Relaxed crystal structures

YAg2ScO4 (R-3m), relaxed in r2SCAN:
{"group": "R-3m", "cell": {"a": 3.286, "c": 36.935}, "sites": [["Ag", "6c", 0, 0, 0.0823], ["Y", "3a", 0, 0, 0], ["Sc", "3b", 0, 0, 0.5], ["O", "6c", 0, 0, 0.1398], ["O", "6c", 0, 0, 0.366]]}

YAg2ScO4 (P-3m1), relaxed in r2SCAN:
{"group": "P-3m1", "cell": {"a": 3.357, "c": 12.421}, "sites": [["Y", "1a", 0, 0, 0], ["Sc", "1b", 0, 0, 0.5], ["Ag", "2d", "1/3", "2/3", 0.2561], ["O", "2d", "1/3", "2/3", 0.0898], ["O", "2d", "1/3", "2/3", 0.4225]]}

YAg2ScO4 (Pnnm), relaxed in r2SCAN:
{"group": "Pnnm", "cell": {"a": 12.39, "b": 5.814, "c": 3.354}, "sites": [["Y", "2a", 0, 0, 0], ["Sc", "2d", 0, 0.5, 0.5], ["Ag", "4g", 0.2492, 0.3322, 0], ["O", "4g", 0.0828, 0.3484, 0], ["O", "4g", 0.416, 0.3159, 0]]}

YAg2ScO4 (Pbcn), relaxed in r2SCAN:
{"group": "Pbcn", "cell": {"a": 12.399, "b": 6.716, "c": 5.791}, "sites": [["Y", "4c", 0, 0.1303, 0.25], ["Sc", "4c", 0, 0.6213, 0.25], ["Ag", "8d", 0.2509, 0.1255, 0.5841], ["O", "8d", 0.0845, 0.1382, 0.5952], ["O", "8d", 0.0827, 0.612, 0.5733]]}

YAg2ScO4 (P2/c), relaxed in r2SCAN:
{"group": "P2/c", "cell": {"a": 6.495, "b": 6.722, "c": 5.791, "beta": 107.22}, "sites": [["Y", "2e", 0, 0.1305, 0.25], ["Sc", "2e", 0, 0.621, 0.25], ["Ag", "2f", 0.5, 0.8593, 0.25], ["Ag", "2f", 0.5, 0.3886, 0.25], ["O", "4g", 0.1679, 0.1384, 0.6509], ["O", "4g", 0.1659, 0.388, 1.1287]]}

YAg2ScO4 (R-3m), no spin, relaxed in r2SCAN:
{"group": "R-3m", "cell": {"a": 3.356, "c": 37.271}, "sites": [["Ag", "6c", 0, 0, 0.248], ["Y", "3a", 0, 0, 0], ["Sc", "3b", 0, 0, 0.5], ["O", "6c", 0, 0, 0.1925], ["O", "6c", 0, 0, 0.3034]]}

YAg2ScO4 (P-31m), relaxed in r2SCAN:
{"group": "P-31m", "cell": {"a": 5.806, "c": 12.401}, "sites": [["Sc", "1a", 0, 0, 0], ["Y", "2c", "1/3", "2/3", 0], ["Y", "1b", 0, 0, 0.5], ["Sc", "2d", "1/3", "2/3", 0.5], ["Ag", "6k", 0.332, 0, 0.252], ["O", "6k", 0.3159, 0, 0.0856], ["O", "6k", 0.3506, 0, 0.4185]]}

YAg2ScO4 (P2/c), relaxed in r2SCAN:
{"group": "P2/c", "cell": {"a": 6.495, "b": 33.645, "c": 5.791, "beta": 107.13}, "sites": [["Y", "2e", 0, 0.0264, 0.25], ["Y", "2e", 0, 0.1323, 0.25], ["Y", "2e", 0, 0.2381, 0.25], ["Sc", "2e", 0, 0.3357, 0.25], ["Sc", "2e", 0, 0.4296, 0.25], ["Sc", "2e", 0, 0.5236, 0.25], ["Sc", "2e", 0, 0.6178, 0.25], ["Sc", "2e", 0, 0.7121, 0.25], ["Y", "2e", 0, 0.8142, 0.25], ["Y", "2e", 0, 0.9204, 0.25], ["Ag", "2f", 0.5, 0.9734, 0.25], ["Ag", "2f", 0.5, 0.8675, 0.25], ["Ag", "2f", 0.5, 0.7594, 0.25], ["Ag", "2f", 0.5, 0.6646, 0.25], ["Ag", "2f", 0.5, 0.5706, 0.25], ["Ag", "2f", 0.5, 0.4766, 0.25], ["Ag", "2f", 0.5, 0.3828, 0.25], ["Ag", "2f", 0.5, 0.2896, 0.25], ["Ag", "2f", 0.5, 0.1856, 0.25], ["Ag", "2f", 0.5, 0.0794, 0.25], ["O", "4g", 0.1701, 0.0266, 0.6458], ["O", "4g", 0.1701, 0.1327, 0.6459], ["O", "4g", 0.1681, 0.2396, 0.6504], ["O", "4g", 0.1638, 0.3352, 0.6349], ["O", "4g", 0.1637, 0.4294, 0.6359], ["O", "4g", 0.1637, 0.5234, 0.6356], ["O", "4g", 0.1635, 0.6174, 0.6356], ["O", "4g", 0.1657, 0.7106, 0.6292], ["O", "4g", 0.1701, 0.8148, 0.6458], ["O", "4g", 0.1701, 0.9206, 0.6456]]}

YAg2ScO4 (Pbcm), relaxed in r2SCAN:
{"group": "Pbcm", "cell": {"a": 6.722, "b": 5.793, "c": 12.409}, "sites": [["Y", "4c", 0.1306, 0.25, 0], ["Sc", "4c", 0.621, 0.25, 0], ["Ag", "4d", 0.1407, 0.5945, 0.25], ["Ag", "4d", 0.6106, 0.574, 0.25], ["O", "8e", 0.1383, 0.5951, 0.0839], ["O", "8e", 0.612, 0.5735, 0.083]]}

YAg2ScO4 (P21/m), relaxed in r2SCAN:
{"group": "P2_1/m", "cell": {"a": 11.619, "b": 3.354, "c": 6.498, "beta": 107.36}, "sites": [["Y", "2e", 0.1326, 0.25, 0.0031], ["Sc", "2e", 0.6171, 0.25, -0.0043], ["Ag", "2e", 0.3831, 0.25, 0.5047], ["Ag", "2e", 0.8635, 0.25, 0.4957], ["O", "2e", 0.3345, 0.25, 0.1704], ["O", "2e", 0.8031, 0.25, 0.1637], ["O", "2e", 0.4312, 0.25, 0.8396], ["O", "2e", 0.9306, 0.25, 0.8267]]}

YAg2ScO4 (Pbcm), relaxed in r2SCAN:
{"group": "Pbcm", "cell": {"a": 13.406, "b": 5.809, "c": 12.409}, "sites": [["Ag", "4d", 0.0543, 0.073, 0.25], ["Ag", "4d", 0.184, 0.6006, 0.25], ["Ag", "4d", 0.3087, 0.0662, 0.25], ["Ag", "4d", 0.4281, 0.5928, 0.25], ["Y", "4c", 0.1826, 0.25, 0], ["Y", "4c", 0.4369, 0.25, 0], ["Sc", "4c", 0.6922, 0.25, 0], ["Sc", "4c", 0.9377, 0.25, 0], ["O", "8e", 0.0541, 0.0731, 0.083], ["O", "8e", 0.1846, 0.5986, 0.0829], ["O", "8e", 0.3098, 0.0679, 0.0837], ["O", "8e", 0.4289, 0.5931, 0.0841]]}
